Relaxed crystal structures

RuSiSe (Pmn21), relaxed in r2SCAN+rVV10:
{"group": "Pmn2_1", "cell": {"a": 2.962, "b": 5.403, "c": 6.132}, "sites": [["Ru", "2a", 0, 0.253, 0.008], ["Si", "2a", 0, 0.4294, 0.3561], ["Se", "2a", 0, 0.083, 0.6204]]}

Al2SiSe (I-42d), relaxed in r2SCAN+rVV10:
{"group": "I-42d", "cell": {"a": 5.689, "c": 11.503}, "sites": [["Si", "4a", 0, 0, 0], ["Se", "4b", 0, 0, 0.5], ["Al", "8d", 0.2303, 0.25, 0.125]]}

NiSiSe (Pca21), relaxed in r2SCAN+rVV10:
{"group": "Pca2_1", "cell": {"a": 5.663, "b": 5.735, "c": 5.628}, "sites": [["Ni", "4a", 0.9901, 0.2587, 0.005], ["Se", "4a", 0.6204, 0.8649, 0.6207], ["Si", "4a", 0.38, 0.6193, 0.3834]]}

Rh2SiSe3 (Pm), relaxed in r2SCAN+rVV10:
{"group": "Pm", "cell": {"a": 4.887, "b": 3.682, "c": 5.974, "beta": 89.31}, "sites": [["Rh", "1a", 0.005, 0, 0.01], ["Rh", "1b", 0.4853, 0.5, 0.4921], ["Si", "1a", 0.2057, 0, 0.3769], ["Se", "1a", 0.8146, 0, 0.6156], ["Se", "1b", 0.2968, 0.5, 0.8714], ["Se", "1b", 0.7063, 0.5, 0.132]]}

RuSi2Se2 (P21/c), relaxed in r2SCAN+rVV10:
{"group": "P2_1/c", "cell": {"a": 4.887, "b": 4.918, "c": 7.567, "beta": 99.25}, "sites": [["Ru", "2a", 0, 0, 0], ["Si", "4e", 0.3661, 0.3377, 0.0694], ["Se", "4e", 0.2229, 0.6866, 0.2475]]}

RhSiSe (P213), relaxed in r2SCAN+rVV10:
{"group": "P2_13", "cell": {"a": 5.888}, "sites": [["Rh", "4a", 0.9871, 0.9871, 0.9871], ["Si", "4a", 0.3871, 0.3871, 0.3871], ["Se", "4a", 0.6192, 0.6192, 0.6192]]}
